Relaxed crystal structures

Ca2(CN2)F2 (P-3m1), relaxed in r2SCAN:
{"group": "P-3m1", "cell": {"a": 3.751, "c": 8.11}, "sites": [["Ca", "2d", "1/3", "2/3", 0.3005], ["C", "1a", 0, 0, 0], ["N", "2c", 0, 0, 0.1514], ["F", "2d", "1/3", "2/3", 0.5953]]}

KC2N3 (P-62m), relaxed in r2SCAN:
{"group": "P-62m", "cell": {"a": 8.484, "c": 3.878}, "sites": [["K", "3g", 0.7523, 0, 0.5], ["C", "6j", 0.5246, 0.1644, 0], ["N", "6j", 0.6928, 0.1864, 0], ["N", "3f", 0.3677, 0, 0]]}

KC2N3 (Cm), relaxed in r2SCAN:
{"group": "Cm", "cell": {"a": 8.448, "b": 14.604, "c": 3.986, "beta": 101.43}, "sites": [["K", "2a", 0.764, 0, 0.62], ["K", "4b", 0.1345, 0.1268, 0.4415], ["C", "4b", 0.4563, 0.0826, 0.0516], ["C", "4b", 0.6628, 0.1795, -0.0206], ["C", "4b", 0.9089, 0.2624, -0.027], ["N", "4b", 0.6136, 0.0937, 0.0435], ["N", "4b", 0.5615, 0.2513, -0.0811], ["N", "4b", 0.8533, 0.3453, 0.0417], ["N", "2a", 0.3835, 0, 0.072], ["N", "4b", 0.8226, 0.1836, -0.0341]]}

CsC2N3 (P-62m), relaxed in r2SCAN:
{"group": "P-62m", "cell": {"a": 8.575, "c": 4.639}, "sites": [["Cs", "3g", 0.7478, 0, 0.5], ["C", "6j", 0.528, 0.1644, 0], ["N", "6j", 0.6961, 0.1899, 0], ["N", "3f", 0.3743, 0, 0]]}

LiB4CN3 (Cmcm), relaxed in r2SCAN:
{"group": "Cmcm", "cell": {"a": 5.118, "b": 8.848, "c": 7.58}, "sites": [["Li", "4a", 0, 0, 0], ["C", "4c", 0, 0.1401, 0.25], ["B", "4c", 0, 0.3086, 0.25], ["B", "8g", 0.255, 0.0586, 0.25], ["B", "4c", 0, 0.8058, 0.25], ["N", "4c", 0, 0.6411, 0.25], ["N", "8g", 0.2498, 0.8917, 0.25]]}

NaB3CN2 (Cmcm), relaxed in r2SCAN:
{"group": "Cmcm", "cell": {"a": 7.738, "b": 4.467, "c": 9.056}, "sites": [["Na", "4a", 0, 0, 0], ["C", "4c", 0, 0.3115, 0.25], ["B", "4c", 0, 0.6485, 0.25], ["B", "8g", 0.1702, 0.1458, 0.25], ["N", "8g", 0.3343, 0.3142, 0.25]]}

NaB4CN3 (Cmcm), relaxed in r2SCAN:
{"group": "Cmcm", "cell": {"a": 5.119, "b": 8.861, "c": 9.192}, "sites": [["Na", "4a", 0, 0, 0], ["C", "4c", 0, 0.1402, 0.25], ["B", "4c", 0, 0.3081, 0.25], ["B", "8g", 0.2534, 0.0578, 0.25], ["B", "4c", 0, 0.8059, 0.25], ["N", "4c", 0, 0.6404, 0.25], ["N", "8g", 0.25, 0.891, 0.25]]}
